Relaxed structures: Sr2Sb2O2S3

Biaxial strain was applied to Sr2Sb2O2S3 in the (001) plane. Positive strain is tensile. Indices refer to the conventional cell of the ordered crystal (C2/m). The atoms and the rest of the lattice relaxed, so that the only stress is the imposed one.

Sr2Sb2O2S3 (C2/m), relaxed in BEEF-vdW (VASP):
{"group": "C2/m", "cell": {"a": 13.173, "b": 3.96, "c": 9.588, "beta": 124.8}, "sites": [["O", "4i", 0.1864, 0.5, 0.3433], ["S", "2a", 0, 0, 0], ["S", "4i", 0.1338, 0.5, 0.7073], ["Sb", "4i", 0.192, 0.5, 0.1415], ["Sr", "4i", 0.093, 0, 0.3854]]}

Sr2Sb2O2S3 (C2/m), relaxed in PBEsol+D3 (SIESTA):
{"group": "C2/m", "cell": {"a": 12.825, "b": 3.864, "c": 9.189, "beta": 124.43}, "sites": [["O", "4i", 0.186, 0.5, 0.3447], ["S", "2a", 0, 0, 0], ["S", "4i", 0.1308, 0.5, 0.7077], ["Sb", "4i", 0.1899, 0.5, 0.1307], ["Sr", "4i", 0.0947, 0, 0.3906]]}

Sr2Sb2O2S3 (C2/m), -2.4% biaxial strain in the (001) plane, relaxed in r2SCAN (our DFT code):
{"group": "C2/m", "cell": {"a": 12.689, "b": 3.811, "c": 9.458, "beta": 123.21}, "sites": [["O", "4i", 0.1857, 0.5, 0.3402], ["S", "2a", 0, 0, 0], ["S", "4i", 0.13, 0.5, 0.7002], ["Sb", "4i", 0.1947, 0.5, 0.1415], ["Sr", "4i", 0.0931, 0, 0.3904]]}

Sr2Sb2O2S3 (C2/m), -2.4% biaxial strain in the (001) plane, relaxed in PBEsol (our DFT code):
{"group": "C2/m", "cell": {"a": 12.561, "b": 3.781, "c": 9.313, "beta": 123.16}, "sites": [["O", "4i", 0.1864, 0.5, 0.3415], ["S", "2a", 0, 0, 0], ["S", "4i", 0.1285, 0.5, 0.7028], ["Sb", "4i", 0.194, 0.5, 0.137], ["Sr", "4i", 0.0938, 0, 0.3914]]}

Sr2Sb2O2S3 (C2/m), -2.4% biaxial strain in the (001) plane, relaxed in BEEF-vdW (VASP):
{"group": "C2/m", "cell": {"a": 12.855, "b": 3.865, "c": 9.573, "beta": 123.49}, "sites": [["O", "4i", 0.1872, 0.5, 0.3417], ["S", "2a", 0, 0, 0], ["S", "4i", 0.1298, 0.5, 0.7054], ["Sb", "4i", 0.1943, 0.5, 0.1409], ["Sr", "4i", 0.0927, 0, 0.3879]]}

Sr2Sb2O2S3 (C2/m), -2.4% biaxial strain in the (001) plane, relaxed in r2SCAN+rVV10 (our DFT code):
{"group": "C2/m", "cell": {"a": 12.586, "b": 3.794, "c": 9.351, "beta": 122.88}, "sites": [["O", "4i", 0.186, 0.5, 0.3398], ["S", "2a", 0, 0, 0], ["S", "4i", 0.1292, 0.5, 0.7008], ["Sb", "4i", 0.195, 0.5, 0.1389], ["Sr", "4i", 0.0933, 0, 0.3912]]}

Sr2Sb2O2S3 (C2/m), -2.4% biaxial strain in the (001) plane, relaxed in PBEsol+D3 (SIESTA):
{"group": "C2/m", "cell": {"a": 12.518, "b": 3.771, "c": 9.164, "beta": 122.95}, "sites": [["O", "4i", 0.1873, 0.5, 0.3432], ["S", "2a", 0, 0, 0], ["S", "4i", 0.1271, 0.5, 0.7052], ["Sb", "4i", 0.193, 0.5, 0.1303], ["Sr", "4i", 0.0945, 0, 0.3925]]}

Sr2Sb2O2S3 (C2/m), -1.2% biaxial strain in the (001) plane, relaxed in r2SCAN (our DFT code):
{"group": "C2/m", "cell": {"a": 12.845, "b": 3.858, "c": 9.469, "beta": 123.92}, "sites": [["O", "4i", 0.1854, 0.5, 0.3411], ["S", "2a", 0, 0, 0], ["S", "4i", 0.1318, 0.5, 0.7008], ["Sb", "4i", 0.1934, 0.5, 0.1421], ["Sr", "4i", 0.093, 0, 0.389]]}

Sr2Sb2O2S3 (C2/m), -1.2% biaxial strain in the (001) plane, relaxed in PBEsol (our DFT code):
{"group": "C2/m", "cell": {"a": 12.715, "b": 3.827, "c": 9.325, "beta": 123.91}, "sites": [["O", "4i", 0.1859, 0.5, 0.3424], ["S", "2a", 0, 0, 0], ["S", "4i", 0.1304, 0.5, 0.7037], ["Sb", "4i", 0.1926, 0.5, 0.1375], ["Sr", "4i", 0.0937, 0, 0.39]]}

Sr2Sb2O2S3 (C2/m), -1.2% biaxial strain in the (001) plane, relaxed in BEEF-vdW (VASP):
{"group": "C2/m", "cell": {"a": 13.013, "b": 3.913, "c": 9.582, "beta": 124.17}, "sites": [["O", "4i", 0.1869, 0.5, 0.3426], ["S", "2a", 0, 0, 0], ["S", "4i", 0.1316, 0.5, 0.7064], ["Sb", "4i", 0.1932, 0.5, 0.1413], ["Sr", "4i", 0.0927, 0, 0.3864]]}

Sr2Sb2O2S3 (C2/m), -1.2% biaxial strain in the (001) plane, relaxed in r2SCAN+rVV10 (our DFT code):
{"group": "C2/m", "cell": {"a": 12.74, "b": 3.841, "c": 9.362, "beta": 123.61}, "sites": [["O", "4i", 0.1856, 0.5, 0.3408], ["S", "2a", 0, 0, 0], ["S", "4i", 0.1309, 0.5, 0.7014], ["Sb", "4i", 0.1937, 0.5, 0.1395], ["Sr", "4i", 0.0931, 0, 0.3898]]}

Sr2Sb2O2S3 (C2/m), -1.2% biaxial strain in the (001) plane, relaxed in PBEsol+D3 (SIESTA):
{"group": "C2/m", "cell": {"a": 12.672, "b": 3.818, "c": 9.176, "beta": 123.72}, "sites": [["O", "4i", 0.1867, 0.5, 0.344], ["S", "2a", 0, 0, 0], ["S", "4i", 0.1289, 0.5, 0.7064], ["Sb", "4i", 0.1915, 0.5, 0.1306], ["Sr", "4i", 0.0945, 0, 0.3913]]}

Sr2Sb2O2S3 (C2/m), +1.2% biaxial strain in the (001) plane, relaxed in r2SCAN (our DFT code):
{"group": "C2/m", "cell": {"a": 13.157, "b": 3.952, "c": 9.488, "beta": 125.22}, "sites": [["O", "4i", 0.1844, 0.5, 0.3426], ["S", "2a", 0, 0, 0], ["S", "4i", 0.1362, 0.5, 0.7018], ["Sb", "4i", 0.1909, 0.5, 0.1427], ["Sr", "4i", 0.0938, 0, 0.3872]]}

Sr2Sb2O2S3 (C2/m), +1.2% biaxial strain in the (001) plane, relaxed in PBEsol (our DFT code):
{"group": "C2/m", "cell": {"a": 13.024, "b": 3.92, "c": 9.347, "beta": 125.28}, "sites": [["O", "4i", 0.1848, 0.5, 0.3438], ["S", "2a", 0, 0, 0], ["S", "4i", 0.1348, 0.5, 0.7057], ["Sb", "4i", 0.1897, 0.5, 0.1379], ["Sr", "4i", 0.0944, 0, 0.3881]]}

Sr2Sb2O2S3 (C2/m), +1.2% biaxial strain in the (001) plane, relaxed in BEEF-vdW (VASP):
{"group": "C2/m", "cell": {"a": 13.329, "b": 4.008, "c": 9.593, "beta": 125.36}, "sites": [["O", "4i", 0.186, 0.5, 0.3438], ["S", "2a", 0, 0, 0], ["S", "4i", 0.136, 0.5, 0.7082], ["Sb", "4i", 0.1908, 0.5, 0.1416], ["Sr", "4i", 0.0936, 0, 0.3846]]}

Sr2Sb2O2S3 (C2/m), +1.2% biaxial strain in the (001) plane, relaxed in r2SCAN+rVV10 (our DFT code):
{"group": "C2/m", "cell": {"a": 13.05, "b": 3.934, "c": 9.384, "beta": 124.95}, "sites": [["O", "4i", 0.1846, 0.5, 0.3423], ["S", "2a", 0, 0, 0], ["S", "4i", 0.1351, 0.5, 0.7029], ["Sb", "4i", 0.1909, 0.5, 0.14], ["Sr", "4i", 0.0936, 0, 0.3879]]}

Sr2Sb2O2S3 (C2/m), +1.2% biaxial strain in the (001) plane, relaxed in PBEsol+D3 (SIESTA):
{"group": "C2/m", "cell": {"a": 12.979, "b": 3.911, "c": 9.199, "beta": 125.11}, "sites": [["O", "4i", 0.1852, 0.5, 0.3452], ["S", "2a", 0, 0, 0], ["S", "4i", 0.133, 0.5, 0.709], ["Sb", "4i", 0.1884, 0.5, 0.1307], ["Sr", "4i", 0.0951, 0, 0.3899]]}

Sr2Sb2O2S3 (C2/m), +2.4% biaxial strain in the (001) plane, relaxed in r2SCAN (our DFT code):
{"group": "C2/m", "cell": {"a": 13.313, "b": 3.998, "c": 9.496, "beta": 125.79}, "sites": [["O", "4i", 0.1838, 0.5, 0.343], ["S", "2a", 0, 0, 0], ["S", "4i", 0.1388, 0.5, 0.7023], ["Sb", "4i", 0.1895, 0.5, 0.1428], ["Sr", "4i", 0.0946, 0, 0.3868]]}

Sr2Sb2O2S3 (C2/m), +2.4% biaxial strain in the (001) plane, relaxed in PBEsol (our DFT code):
{"group": "C2/m", "cell": {"a": 13.179, "b": 3.967, "c": 9.354, "beta": 125.88}, "sites": [["O", "4i", 0.184, 0.5, 0.3443], ["S", "2a", 0, 0, 0], ["S", "4i", 0.1375, 0.5, 0.7066], ["Sb", "4i", 0.1882, 0.5, 0.1378], ["Sr", "4i", 0.0951, 0, 0.3877]]}

Sr2Sb2O2S3 (C2/m), +2.4% biaxial strain in the (001) plane, relaxed in BEEF-vdW (VASP):
{"group": "C2/m", "cell": {"a": 13.487, "b": 4.055, "c": 9.595, "beta": 125.88}, "sites": [["O", "4i", 0.1853, 0.5, 0.3442], ["S", "2a", 0, 0, 0], ["S", "4i", 0.1387, 0.5, 0.7088], ["Sb", "4i", 0.1897, 0.5, 0.1416], ["Sr", "4i", 0.0945, 0, 0.3842]]}

Sr2Sb2O2S3 (C2/m), +2.4% biaxial strain in the (001) plane, relaxed in r2SCAN+rVV10 (our DFT code):
{"group": "C2/m", "cell": {"a": 13.204, "b": 3.981, "c": 9.393, "beta": 125.55}, "sites": [["O", "4i", 0.184, 0.5, 0.3428], ["S", "2a", 0, 0, 0], ["S", "4i", 0.1376, 0.5, 0.7036], ["Sb", "4i", 0.1894, 0.5, 0.14], ["Sr", "4i", 0.0942, 0, 0.3874]]}

Sr2Sb2O2S3 (C2/m), +2.4% biaxial strain in the (001) plane, relaxed in PBEsol+D3 (SIESTA):
{"group": "C2/m", "cell": {"a": 13.132, "b": 3.957, "c": 9.208, "beta": 125.74}, "sites": [["O", "4i", 0.1844, 0.5, 0.3455], ["S", "2a", 0, 0, 0], ["S", "4i", 0.1355, 0.5, 0.7102], ["Sb", "4i", 0.1869, 0.5, 0.1306], ["Sr", "4i", 0.0957, 0, 0.3896]]}

Sr2Sb2O2S3 (C2/m), +2.4% biaxial strain in the (001) plane, other dimensions held, relaxed in r2SCAN (our DFT code):
{"group": "C2/m", "cell": {"a": 13.313, "b": 3.998, "c": 9.553, "beta": 125.23}, "sites": [["O", "4i", 0.1838, 0.5, 0.3434], ["S", "2a", 0, 0, 0], ["S", "4i", 0.1388, 0.5, 0.7012], ["Sb", "4i", 0.1905, 0.5, 0.1451], ["Sr", "4i", 0.0951, 0, 0.3874]]}

Sr2Sb2O2S3 (C2/m), +2.4% biaxial strain in the (001) plane, other dimensions held, relaxed in PBEsol (our DFT code):
{"group": "C2/m", "cell": {"a": 13.179, "b": 3.967, "c": 9.409, "beta": 125.26}, "sites": [["O", "4i", 0.1842, 0.5, 0.3449], ["S", "2a", 0, 0, 0], ["S", "4i", 0.1375, 0.5, 0.7056], ["Sb", "4i", 0.1892, 0.5, 0.1403], ["Sr", "4i", 0.0957, 0, 0.3884]]}

Sr2Sb2O2S3 (C2/m), +2.4% biaxial strain in the (001) plane, other dimensions held, relaxed in BEEF-vdW (VASP):
{"group": "C2/m", "cell": {"a": 13.487, "b": 4.055, "c": 9.663, "beta": 125.43}, "sites": [["O", "4i", 0.1854, 0.5, 0.3446], ["S", "2a", 0, 0, 0], ["S", "4i", 0.1385, 0.5, 0.7074], ["Sb", "4i", 0.1907, 0.5, 0.1441], ["Sr", "4i", 0.0948, 0, 0.3845]]}

Sr2Sb2O2S3 (C2/m), +2.4% biaxial strain in the (001) plane, other dimensions held, relaxed in r2SCAN+rVV10 (our DFT code):
{"group": "C2/m", "cell": {"a": 13.204, "b": 3.981, "c": 9.448, "beta": 124.94}, "sites": [["O", "4i", 0.1842, 0.5, 0.3432], ["S", "2a", 0, 0, 0], ["S", "4i", 0.1374, 0.5, 0.7027], ["Sb", "4i", 0.1905, 0.5, 0.1424], ["Sr", "4i", 0.0947, 0, 0.388]]}

Sr2Sb2O2S3 (C2/m), +2.4% biaxial strain in the (001) plane, other dimensions held, relaxed in PBEsol+D3 (SIESTA):
{"group": "C2/m", "cell": {"a": 13.133, "b": 3.957, "c": 9.26, "beta": 125.07}, "sites": [["O", "4i", 0.1849, 0.5, 0.3463], ["S", "2a", 0, 0, 0], ["S", "4i", 0.1354, 0.5, 0.7094], ["Sb", "4i", 0.188, 0.5, 0.133], ["Sr", "4i", 0.0962, 0, 0.39]]}
